Relaxed point defects in Zn3MoN4 (Pmn21)

Each is one defect in a periodic cell, named by the atoms that it adds and removes. Nearby atoms may have rearranged, and its site needn't be the most stable one. Unless it was free, the lattice is the bulk crystal's, which may come from another functional.

Ni in place of one Zn atom (Mo20N80NiZn59, charge -2), loosely relaxed in r2SCAN:
160
Lattice="-12.9987 0 0 -6.4994 -5.6224 10.5921 -6.4994 11.2448 5.2961" pbc="T T T"
Zn -9.76 -0.939 2.65
Mo -6.501 -0.95 2.649
Zn -3.247 -0.939 2.649
Zn -14.581 1.839 2.615
Zn -11.419 1.84 2.613
Zn -8.124 1.869 2.623
Zn -4.876 1.869 2.621
Mo -12.998 4.663 2.647
Zn -9.753 4.676 2.64
Mo -6.498 4.672 2.649
Zn -3.245 4.676 2.638
Mo -13.001 -0.96 2.667
N -13 0.824 3.307
N -6.5 0.813 3.263
N -14.537 3.779 3.254
N -11.46 3.78 3.257
N -8.038 3.79 3.263
N -4.959 3.789 3.264
N -12.998 6.424 3.266
N -6.498 6.43 3.261
N -16.244 6.576 3.443
N -9.749 6.576 3.443
N -9.752 0.971 3.46
N -3.25 0.972 3.461
Zn -14.634 -1.865 5.283
Zn -11.368 -1.864 5.287
Zn -8.137 -1.864 5.292
Zn -4.863 -1.865 5.296
Zn -13 0.942 5.296
Zn -6.499 0.942 5.291
Mo -16.252 0.959 5.305
Mo -9.745 0.959 5.305
Zn -14.633 3.753 5.282
Zn -11.361 3.752 5.286
Zn -8.132 3.759 5.287
Zn -4.862 3.758 5.29
Mo -16.253 6.579 5.295
Zn -13.004 6.562 5.297
Mo -9.746 6.579 5.294
Zn -6.502 6.579 5.29
Zn -17.881 9.437 5.289
Zn -14.647 9.39 5.295
Zn -11.352 9.389 5.295
Zn -8.119 9.437 5.287
N -16.248 -0.8 5.924
N -9.748 -0.8 5.923
N -14.715 1.842 5.924
N -11.282 1.841 5.923
N -8.203 1.845 5.913
N -4.794 1.844 5.914
N -16.247 4.819 5.914
N -9.746 4.819 5.915
N -17.786 7.47 5.898
N -14.714 7.459 5.909
N -11.288 7.457 5.907
N -8.215 7.471 5.898
N -16.244 10.428 5.936
N -9.754 10.428 5.936
N -13.001 -0.961 6.109
N -6.501 -0.958 6.091
N -12.998 4.658 6.094
N -6.499 4.671 6.091
N -19.5 10.306 6.141
N -13 10.276 6.095
Mo -6.497 -0.946 7.942
Zn -17.882 1.872 7.939
Zn -14.613 1.874 7.946
Zn -11.382 1.874 7.945
Zn -8.113 1.871 7.939
Mo -19.498 4.673 7.942
Zn -16.246 4.694 7.948
Mo -12.999 4.671 7.948
Zn -9.749 4.693 7.949
Zn -17.887 7.512 7.932
Zn -14.624 7.5 7.941
Zn -11.386 7.499 7.939
Zn -8.122 7.512 7.931
Zn -17.891 -3.762 7.952
Zn -14.628 -3.758 7.951
Zn -11.374 -3.757 7.952
Zn -8.104 -3.766 7.954
Zn -16.245 -0.94 7.954
Mo -12.997 -0.95 7.955
Zn -9.742 -0.942 7.953
N -17.963 -1.825 8.557
N -14.534 -1.831 8.566
N -11.458 -1.829 8.564
N -8.028 -1.829 8.558
N -12.997 0.815 8.57
N -6.498 0.814 8.567
N -17.959 3.792 8.557
N -14.537 3.792 8.561
N -11.46 3.793 8.562
N -8.037 3.791 8.558
N -19.503 6.429 8.557
N -13.004 6.432 8.554
N -21.065 9.402 8.574
N -17.937 9.401 8.577
N -14.534 9.415 8.564
N -11.468 9.413 8.566
N -16.249 0.966 8.742
N -9.746 0.964 8.742
N -16.255 6.588 8.739
N -9.752 6.588 8.738
Ni -19.498 -4.785 10.485
Mo -16.28 -4.674 10.589
Zn -12.998 -4.669 10.601
Mo -9.716 -4.674 10.588
Zn -17.883 -1.937 10.59
Zn -14.636 -1.886 10.6
Zn -11.358 -1.883 10.596
Zn -8.106 -1.939 10.59
Zn -19.493 0.928 10.599
Mo -16.252 0.945 10.594
Zn -12.993 0.939 10.603
Mo -9.74 0.944 10.594
Zn -21.135 3.755 10.59
Zn -17.865 3.756 10.588
Zn -14.627 3.755 10.602
Zn -11.378 3.756 10.604
Zn -13 6.543 10.606
Zn -19.497 6.567 10.595
Mo -16.25 6.58 10.592
Mo -9.75 6.58 10.591
N -17.82 -3.843 11.194
N -14.709 -3.782 11.207
N -11.287 -3.782 11.205
N -8.177 -3.843 11.195
N -16.265 -0.816 11.2
N -9.725 -0.817 11.198
N -21.203 1.834 11.209
N -17.786 1.836 11.21
N -14.714 1.823 11.209
N -11.276 1.824 11.21
N -16.254 4.82 11.204
N -9.747 4.82 11.204
N -21.21 7.46 11.21
N -17.787 7.461 11.211
N -14.713 7.464 11.2
N -11.286 7.463 11.2
N -19.495 -0.969 11.391
N -12.997 -0.959 11.393
N -19.5 4.661 11.381
N -13.003 4.661 11.365
Zn -21.111 1.871 13.238
Zn -17.882 1.869 13.24
Zn -14.614 1.888 13.243
Zn -11.378 1.887 13.245
Mo -19.5 4.668 13.236
Zn -22.756 4.702 13.253
Zn -16.246 4.702 13.252
Mo -13 4.673 13.254
N -12.997 6.423 13.841
N -21.033 3.786 13.853
N -17.966 3.785 13.853
N -14.562 3.785 13.854
N -11.439 3.783 13.855
N -19.5 6.424 13.851
N -22.757 6.6 14.014
N -16.241 6.599 14.013

Ni in place of one Zn atom (Mo20N80NiZn59, charge +1, atomic moments summing to 2.7 μB), loosely relaxed in r2SCAN:
160
Lattice="-12.9987 0 0 -6.4994 -5.6224 10.5921 -6.4994 11.2448 5.2961" pbc="T T T"
Mo -12.999 -0.929 2.636
Zn -14.615 1.874 2.65
Zn -11.378 1.874 2.646
Zn -4.877 1.867 2.649
Zn -9.746 4.688 2.649
Mo -6.498 4.662 2.647
Zn -3.25 4.689 2.648
Mo -6.5 -0.953 2.654
Zn -9.746 -0.937 2.654
Zn -3.26 -0.938 2.655
Zn -8.115 1.866 2.653
Mo -12.997 4.667 2.65
N -12.997 0.802 3.279
N -6.497 0.807 3.265
N -14.538 3.785 3.26
N -11.457 3.785 3.261
N -8.037 3.785 3.26
N -4.958 3.785 3.261
N -12.998 6.424 3.268
N -6.499 6.422 3.265
N -9.757 0.962 3.436
N -3.24 0.961 3.436
N -16.245 6.586 3.453
N -9.75 6.585 3.454
Zn -14.636 -1.865 5.286
Zn -11.367 -1.865 5.292
Zn -8.135 -1.869 5.298
Zn -4.866 -1.87 5.302
Zn -13.002 0.943 5.322
Zn -6.5 0.943 5.299
Mo -16.246 0.955 5.292
Mo -9.752 0.955 5.292
Zn -14.636 3.759 5.292
Zn -11.358 3.758 5.293
Zn -8.132 3.757 5.291
Zn -4.861 3.756 5.293
Mo -16.253 6.584 5.302
Zn -13.004 6.558 5.301
Mo -9.747 6.583 5.303
Zn -6.504 6.559 5.298
Zn -17.862 9.374 5.289
Zn -14.619 9.37 5.294
Zn -11.375 9.369 5.295
Zn -8.133 9.375 5.29
N -16.247 -0.801 5.911
N -9.751 -0.802 5.91
N -14.714 1.839 5.912
N -11.285 1.837 5.91
N -8.216 1.835 5.907
N -4.783 1.835 5.906
N -16.249 4.827 5.917
N -9.745 4.826 5.917
N -17.795 7.471 5.915
N -14.712 7.459 5.918
N -11.29 7.456 5.916
N -8.206 7.473 5.916
N -16.243 10.44 5.909
N -9.753 10.44 5.91
N -19.497 10.37 6.042
N -13.002 -0.963 6.09
N -6.501 -0.959 6.097
N -12.998 4.658 6.096
N -6.498 4.66 6.095
N -12.998 10.291 6.099
Zn -14.614 -3.754 7.935
Zn -11.388 -3.753 7.937
Mo -12.998 -0.957 7.942
Mo -6.499 -0.953 7.946
Zn -16.243 -0.934 7.946
Zn -9.749 -0.932 7.945
Zn -17.88 1.873 7.936
Zn -14.614 1.871 7.944
Zn -11.382 1.871 7.942
Zn -8.115 1.872 7.937
Mo -19.498 4.669 7.945
Mo -12.999 4.668 7.947
Zn -17.891 7.487 7.943
Zn -14.612 7.489 7.946
Zn -11.391 7.49 7.944
Zn -8.113 7.486 7.945
Zn -17.88 -3.745 7.952
Zn -8.123 -3.744 7.952
Zn -16.247 4.69 7.952
Zn -9.748 4.689 7.952
N -21.023 9.422 8.539
N -17.976 9.421 8.543
N -17.956 -1.833 8.56
N -14.535 -1.84 8.557
N -11.459 -1.837 8.555
N -8.039 -1.833 8.561
N -12.998 0.801 8.559
N -6.498 0.806 8.559
N -17.96 3.79 8.559
N -14.536 3.789 8.565
N -11.462 3.789 8.564
N -8.036 3.789 8.559
N -19.5 6.429 8.567
N -13.001 6.425 8.573
N -14.539 9.411 8.563
N -11.462 9.409 8.566
N -16.249 0.965 8.747
N -9.748 0.965 8.746
N -9.753 6.593 8.75
N -16.251 6.593 8.75
Ni -19.497 -4.696 10.593
Mo -16.266 -4.678 10.591
Zn -12.997 -4.678 10.6
Mo -9.729 -4.678 10.592
Zn -17.874 -1.863 10.585
Zn -14.631 -1.865 10.583
Zn -11.361 -1.864 10.579
Zn -8.119 -1.863 10.585
Zn -19.491 0.942 10.593
Mo -16.246 0.95 10.596
Zn -12.993 0.933 10.595
Mo -9.746 0.95 10.595
Zn -21.132 3.752 10.586
Zn -17.869 3.754 10.585
Zn -14.634 3.753 10.591
Zn -11.371 3.754 10.59
Zn -19.498 6.559 10.598
Mo -16.247 6.579 10.599
Zn -12.999 6.568 10.6
Mo -9.753 6.578 10.599
N -17.865 -3.81 11.19
N -14.738 -3.795 11.207
N -11.256 -3.792 11.205
N -8.13 -3.81 11.191
N -16.253 -0.816 11.207
N -9.739 -0.816 11.206
N -21.208 1.833 11.206
N -17.78 1.836 11.208
N -14.707 1.833 11.208
N -11.283 1.835 11.208
N -16.249 4.818 11.208
N -9.751 4.817 11.207
N -21.212 7.46 11.205
N -17.786 7.46 11.208
N -14.707 7.455 11.227
N -11.292 7.454 11.228
N -19.496 -0.956 11.393
N -12.996 -0.973 11.388
N -19.501 4.661 11.401
N -13.002 4.67 11.429
Zn -21.111 1.867 13.235
Zn -17.882 1.866 13.237
Zn -14.615 1.854 13.233
Zn -11.381 1.852 13.233
Zn -22.745 4.668 13.23
Mo -19.5 4.668 13.248
Zn -16.258 4.669 13.231
Mo -13.001 4.665 13.271
N -21.038 3.786 13.86
N -17.962 3.785 13.861
N -14.536 3.78 13.856
N -11.466 3.778 13.854
N -19.5 6.43 13.867
N -13.001 6.442 13.946
N -22.744 6.567 14.046
N -16.255 6.568 14.047

Li in place of one Zn atom (LiMo8N32Zn23, charge +1), loosely relaxed in r2SCAN:
64
Lattice="6.4994 5.6224 -5.2961 6.4994 -5.6224 -5.2961 -6.4994 5.6224 -5.2961" pbc="T T T"
Zn 3.292 4.687 -13.264
Mo 6.617 4.799 -13.202
N 5.041 3.826 -12.766
N 8.088 3.828 -12.578
N 3.229 6.588 -12.429
Zn 4.864 3.743 -10.691
Zn 1.601 4.086 -10.724
Mo 3.222 0.797 -10.566
Zn 6.427 0.956 -10.584
Mo 9.696 0.978 -10.598
Zn 8.123 3.735 -10.558
Mo 3.236 6.605 -10.587
Zn 1.669 9.423 -10.61
N 8.135 1.82 -9.972
N 4.656 1.858 -9.969
N 3.257 4.818 -9.99
N 1.694 7.518 -9.969
N 6.472 4.61 -9.813
N -0.022 4.672 -9.822
N 0.644 -0.248 -9.682
N 1.448 0.96 -9.746
Mo 6.516 -0.96 -7.962
Zn -1.64 1.853 -7.962
Zn 4.875 1.872 -7.966
Zn 8.1 1.885 -7.953
Mo 0.009 4.662 -7.959
Zn 3.249 4.714 -7.962
Mo 6.486 4.671 -7.952
Zn 3.307 -0.955 -7.92
Zn 1.614 1.846 -7.884
Zn -3.25 4.667 -7.927
Zn -1.624 7.496 -7.931
Zn 1.59 7.523 -7.929
N -1.51 3.771 -7.354
N 1.553 3.767 -7.363
N 8.072 -1.857 -7.343
N 5.004 -1.848 -7.327
N 6.491 0.787 -7.335
N 4.94 3.789 -7.329
N 8.031 3.795 -7.313
N -0.01 6.409 -7.325
N -0.021 0.831 -7.191
N 3.226 6.61 -7.164
N 3.266 0.943 -7.135
N -3.255 6.553 -7.131
Li 6.259 -4.482 -5.517
Zn 4.595 3.651 -5.417
Zn 4.839 -1.857 -5.306
Mo 3.251 0.934 -5.282
Zn 6.49 0.989 -5.311
Zn -1.51 3.675 -5.35
Zn 1.631 3.751 -5.314
Zn 0.007 0.91 -5.16
N 4.636 -3.727 -4.652
N 3.235 -0.803 -4.655
N -1.723 1.816 -4.682
N 1.731 1.839 -4.676
N 4.796 1.85 -4.671
N -3.077 4.712 -4.704
N 3.239 4.827 -4.673
N 0.02 4.666 -4.514
Zn -1.648 1.87 -2.652
Zn 1.63 1.834 -2.624
N -0.024 0.797 -2.158

Li in place of one Zn atom (LiMo8N32Zn23, charge +3, atomic moments summing to 1.5 μB), loosely relaxed in r2SCAN:
64
Lattice="6.4994 5.6224 -5.2961 6.4994 -5.6224 -5.2961 -6.4994 5.6224 -5.2961" pbc="T T T"
Mo 6.599 4.683 -13.408
N 8.039 3.797 -12.705
N 5.066 3.94 -12.66
N 3.287 6.589 -12.464
Zn 1.6 4.036 -10.666
Zn 1.708 9.28 -10.669
Zn 6.459 0.948 -10.589
Mo 9.694 0.937 -10.616
Zn 4.888 3.736 -10.647
Zn 8.15 3.729 -10.622
Mo 3.286 6.556 -10.6
Mo 3.177 0.927 -10.491
Zn -0.018 6.577 -10.55
N 8.175 1.818 -9.989
N 3.286 4.784 -9.99
N 1.758 7.406 -9.98
N 4.69 1.82 -9.938
N 0.011 10.049 -9.888
N 6.512 4.605 -9.834
N -0.003 4.657 -9.774
N 1.366 1.428 -9.547
N 0.775 1.049 -8.488
Zn -1.886 2.093 -8.072
Zn 9.777 -0.919 -7.968
Zn 8.097 1.828 -7.963
Mo 6.501 4.602 -7.965
Zn 3.251 4.676 -7.959
Zn 1.596 7.442 -7.956
Mo 6.505 -0.952 -7.916
Zn 3.305 -0.935 -7.916
Zn 4.887 1.832 -7.914
Zn -3.26 4.729 -7.903
Mo -0.008 4.713 -7.909
Zn -1.639 7.549 -7.896
N 8.041 3.755 -7.355
N 4.981 -1.844 -7.302
N 8.078 -1.842 -7.318
N 6.51 0.79 -7.281
N -1.549 3.817 -7.268
N 4.963 3.758 -7.349
N 1.516 3.974 -7.257
N -0.055 6.494 -7.303
N 3.238 6.578 -7.164
Li 1.766 2.081 -7.13
N 3.351 0.886 -7.048
N -3.307 6.623 -7.029
Zn 6.23 -4.824 -5.485
Zn 4.879 -1.858 -5.292
Zn -1.583 3.734 -5.283
Zn 4.77 3.661 -5.345
Mo 3.288 0.893 -5.239
Zn 1.604 3.836 -5.24
Zn 0.002 0.948 -4.817
N 1.701 1.867 -4.767
N 4.752 -3.804 -4.708
N -1.71 1.843 -4.662
N -3.227 4.812 -4.677
N 3.263 4.814 -4.682
N 3.24 -0.86 -4.626
N 4.78 1.816 -4.603
N -0.035 4.703 -4.461
Zn 1.632 1.906 -2.668
Zn -1.668 1.897 -2.625
N 0.01 0.783 -2.121

Li in place of one Zn atom (LiMo8N32Zn23, atomic moments summing to 0.8 μB), loosely relaxed in r2SCAN:
64
Lattice="6.4994 5.6224 -5.2961 6.4994 -5.6224 -5.2961 -6.4994 5.6224 -5.2961" pbc="T T T"
Zn 3.284 4.685 -13.256
Mo 6.603 4.749 -13.216
N 5.001 3.817 -12.724
N 8.089 3.798 -12.584
N 3.231 6.594 -12.44
Zn 4.877 3.739 -10.674
Zn 1.627 4.001 -10.695
Mo 3.216 0.83 -10.567
Zn 6.421 0.951 -10.584
Mo 9.692 0.978 -10.601
Zn 8.121 3.739 -10.567
Mo 3.241 6.599 -10.596
Zn 1.651 9.432 -10.581
N 8.131 1.822 -9.972
N 4.689 1.858 -9.95
N 3.26 4.818 -9.982
N 1.698 7.504 -9.983
N 1.454 0.987 -9.78
N 6.481 4.626 -9.799
N -0.009 4.654 -9.83
N 0.604 -0.277 -9.697
Mo 6.51 -0.956 -7.965
Zn -1.613 1.846 -7.975
Zn 4.865 1.887 -7.953
Mo 0.012 4.655 -7.963
Zn 3.289 -0.947 -7.939
Zn 1.595 1.835 -7.929
Zn 8.099 1.894 -7.95
Zn -3.251 4.684 -7.918
Zn 3.26 4.703 -7.948
Mo 6.491 4.684 -7.941
Zn -1.63 7.502 -7.925
Zn 1.591 7.512 -7.946
N -1.513 3.777 -7.359
N 1.555 3.758 -7.366
N 4.996 -1.842 -7.331
N 8.059 -1.848 -7.338
N 6.49 0.792 -7.336
N 4.953 3.798 -7.296
N 8.035 3.802 -7.304
N -0.009 6.401 -7.332
N -0.032 0.84 -7.226
N 3.225 6.605 -7.169
N 3.258 0.948 -7.13
N -3.263 6.574 -7.138
Li 6.253 -4.5 -5.504
Zn 4.835 -1.847 -5.313
Mo 3.251 0.942 -5.281
Zn 6.495 0.967 -5.308
Zn -1.538 3.697 -5.347
Zn 1.648 3.745 -5.322
Zn 4.701 3.692 -5.342
Zn 0.009 0.91 -5.225
N 4.626 -3.719 -4.666
N 3.233 -0.799 -4.652
N -1.723 1.821 -4.69
N 1.729 1.839 -4.673
N 4.804 1.841 -4.667
N -3.094 4.722 -4.683
N 3.25 4.827 -4.674
N 0.03 4.655 -4.519
Zn -1.65 1.875 -2.662
Zn 1.619 1.845 -2.626
N -0.03 0.811 -2.149

Li in place of one Zn atom (LiMo8N32Zn23, charge +2, atomic moments summing to 0.7 μB), loosely relaxed in r2SCAN:
64
Lattice="6.4994 5.6224 -5.2961 6.4994 -5.6224 -5.2961 -6.4994 5.6224 -5.2961" pbc="T T T"
Mo 6.616 4.579 -13.245
N 8.01 3.585 -12.655
N 5.011 3.85 -12.643
N 3.283 6.566 -12.473
Zn 0.021 0.947 -10.562
Zn 6.492 0.935 -10.642
Mo 9.759 0.934 -10.604
Mo 3.247 0.975 -10.612
Zn 8.108 3.689 -10.565
Zn 1.628 3.797 -10.612
Zn 4.873 3.779 -10.626
Mo 3.271 6.57 -10.602
Zn 1.659 9.353 -10.621
N 1.731 1.861 -10.093
N 8.216 1.79 -9.975
N 4.791 1.867 -10
N 3.264 4.827 -9.984
N 1.723 7.43 -10.009
N -0.005 4.663 -9.808
N 6.509 4.675 -9.805
N 0.029 10.239 -9.781
Li 1.628 2.213 -8.198
Zn 5.176 2.027 -8.107
Zn -1.917 2.089 -8.062
Zn 3.193 -1.021 -8.007
Zn 9.753 -0.937 -7.968
Zn 3.257 4.683 -7.955
Zn 1.629 7.331 -7.997
Zn -1.633 7.528 -8.009
Mo 6.469 -0.933 -7.949
Zn 8.123 1.856 -7.946
Zn -3.259 4.732 -7.895
Mo -0.013 4.694 -7.949
Mo 6.512 4.703 -7.946
N -0.057 6.464 -7.36
N 4.904 -1.792 -7.322
N 8.015 -1.779 -7.34
N 6.482 0.827 -7.317
N -1.548 3.807 -7.285
N 4.968 3.804 -7.338
N 8.028 3.787 -7.341
N 1.518 3.926 -7.294
N -3.229 6.622 -7.18
N 3.277 6.567 -7.15
N 0.918 0.605 -7.058
N 2.281 0.678 -7.04
Zn 4.86 -1.843 -5.301
Zn 6.48 0.928 -5.292
Zn -1.643 3.769 -5.281
Zn 1.625 3.793 -5.299
Zn 4.858 3.756 -5.317
Mo 3.112 0.93 -5.237
Zn 0.009 0.978 -5.178
N 4.71 1.807 -4.833
N 4.812 -3.789 -4.683
N -1.699 1.841 -4.679
N -3.269 4.833 -4.689
N 3.267 4.81 -4.686
N 3.192 -0.814 -4.634
N 1.721 1.883 -4.567
N -0.015 4.678 -4.492
Zn -1.62 1.898 -2.636
Zn 1.604 1.913 -2.529
N -0.009 0.821 -2.013

Li in place of one Zn atom (LiMo20N80Zn59, charge -1), relaxed in r2SCAN:
160
Lattice="-12.9987 0 0 -6.4994 -5.6224 10.5921 -6.4994 11.2448 5.2961" pbc="T T T"
Mo -13.009 -0.964 2.648
Mo -6.5 -0.956 2.645
Zn -14.593 1.865 2.647
Zn -8.139 1.866 2.641
Zn -4.884 1.866 2.641
Mo -12.997 4.673 2.644
Zn -9.763 4.671 2.646
Mo -6.499 4.67 2.647
Zn -9.767 -0.921 2.651
Zn -3.246 -0.941 2.652
Li -11.388 1.858 2.681
Zn -3.239 4.676 2.65
N -13.04 0.751 3.264
N -6.499 0.803 3.26
N -14.538 3.778 3.267
N -8.037 3.792 3.259
N -4.962 3.787 3.261
N -11.482 3.852 3.26
N -13.01 6.446 3.264
N -6.501 6.429 3.265
N -3.252 0.962 3.447
N -16.254 6.583 3.444
N -9.747 6.586 3.445
N -9.707 0.934 3.489
Zn -14.631 -1.867 5.284
Zn -11.361 -1.862 5.288
Zn -8.138 -1.861 5.287
Zn -4.867 -1.865 5.289
Zn -12.986 0.94 5.269
Mo -9.735 0.948 5.299
Zn -6.503 0.941 5.293
Mo -16.249 0.953 5.296
Zn -14.626 3.747 5.284
Zn -11.372 3.74 5.263
Zn -8.133 3.751 5.288
Zn -4.865 3.754 5.289
Mo -16.25 6.575 5.295
Zn -12.999 6.561 5.287
Mo -9.75 6.574 5.295
Zn -6.5 6.561 5.296
Zn -17.87 9.383 5.302
Zn -14.644 9.385 5.294
Zn -11.367 9.377 5.291
Zn -8.132 9.377 5.296
N -16.248 -0.806 5.913
N -9.749 -0.816 5.925
N -14.71 1.829 5.909
N -11.297 1.839 5.892
N -8.197 1.846 5.918
N -4.788 1.838 5.909
N -16.245 4.815 5.911
N -9.752 4.815 5.907
N -17.787 7.453 5.908
N -14.713 7.458 5.907
N -11.288 7.458 5.91
N -8.212 7.453 5.909
N -16.255 10.434 5.916
N -9.752 10.442 5.912
N -13 -0.965 6.1
N -6.499 -0.962 6.094
N -13 4.663 6.099
N -6.499 4.662 6.094
N -19.508 10.284 6.082
N -13 10.281 6.09
Zn -17.877 -3.758 7.945
Zn -14.619 -3.757 7.944
Zn -11.382 -3.754 7.939
Zn -8.114 -3.752 7.941
Mo -12.998 -0.956 7.946
Mo -6.497 -0.955 7.946
Zn -16.249 -0.94 7.944
Zn -9.747 -0.938 7.944
Zn -17.882 1.865 7.936
Zn -14.613 1.865 7.935
Zn -11.381 1.868 7.911
Zn -8.116 1.866 7.936
Mo -19.498 4.666 7.944
Zn -16.248 4.683 7.941
Mo -13 4.668 7.945
Zn -9.752 4.679 7.937
Zn -17.883 7.5 7.938
Zn -14.617 7.494 7.936
Zn -11.383 7.49 7.938
Zn -8.118 7.487 7.939
N -17.96 -1.833 8.556
N -14.537 -1.834 8.559
N -11.459 -1.837 8.561
N -8.036 -1.836 8.562
N -12.995 0.806 8.559
N -6.499 0.805 8.563
N -17.959 3.785 8.558
N -14.539 3.784 8.557
N -11.462 3.784 8.557
N -8.038 3.788 8.558
N -19.497 6.423 8.56
N -13.001 6.428 8.561
N -21.054 9.389 8.561
N -17.959 9.403 8.566
N -14.536 9.409 8.554
N -11.462 9.407 8.557
N -16.248 0.962 8.74
N -9.753 0.965 8.742
N -16.25 6.582 8.741
N -9.752 6.576 8.744
Zn -19.481 -4.685 10.617
Mo -16.254 -4.664 10.593
Zn -13.009 -4.679 10.598
Mo -9.75 -4.667 10.592
Zn -17.862 -1.885 10.605
Zn -14.632 -1.87 10.589
Zn -11.365 -1.867 10.589
Zn -8.124 -1.865 10.594
Zn -19.497 0.932 10.598
Zn -12.998 0.94 10.589
Mo -16.247 0.959 10.591
Mo -9.751 0.958 10.59
Zn -21.132 3.757 10.587
Zn -17.865 3.754 10.588
Zn -14.63 3.756 10.586
Zn -11.367 3.756 10.585
Zn -19.499 6.562 10.592
Mo -16.248 6.576 10.592
Zn -13 6.561 10.593
Mo -9.751 6.576 10.594
N -17.765 -3.8 11.162
N -14.708 -3.774 11.21
N -11.288 -3.785 11.205
N -8.215 -3.788 11.204
N -16.243 -0.796 11.205
N -9.749 -0.801 11.207
N -21.212 1.839 11.201
N -17.785 1.838 11.208
N -14.707 1.839 11.206
N -11.289 1.839 11.206
N -16.247 4.818 11.208
N -9.75 4.817 11.21
N -21.211 7.457 11.206
N -17.786 7.456 11.205
N -14.712 7.459 11.205
N -11.289 7.459 11.203
N -19.487 -0.963 11.375
N -12.998 -0.957 11.39
N -19.498 4.661 11.389
N -12.999 4.663 11.389
Zn -21.117 1.866 13.233
Zn -17.889 1.862 13.24
Zn -14.616 1.869 13.235
Zn -11.385 1.87 13.234
Zn -22.749 4.691 13.248
Mo -19.498 4.668 13.241
Zn -16.248 4.686 13.241
Mo -13 4.669 13.242
N -21.035 3.787 13.852
N -17.959 3.788 13.853
N -14.54 3.787 13.855
N -11.463 3.786 13.856
N -19.495 6.426 13.857
N -13.003 6.424 13.857
N -22.747 6.584 14.021
N -16.247 6.586 14.035
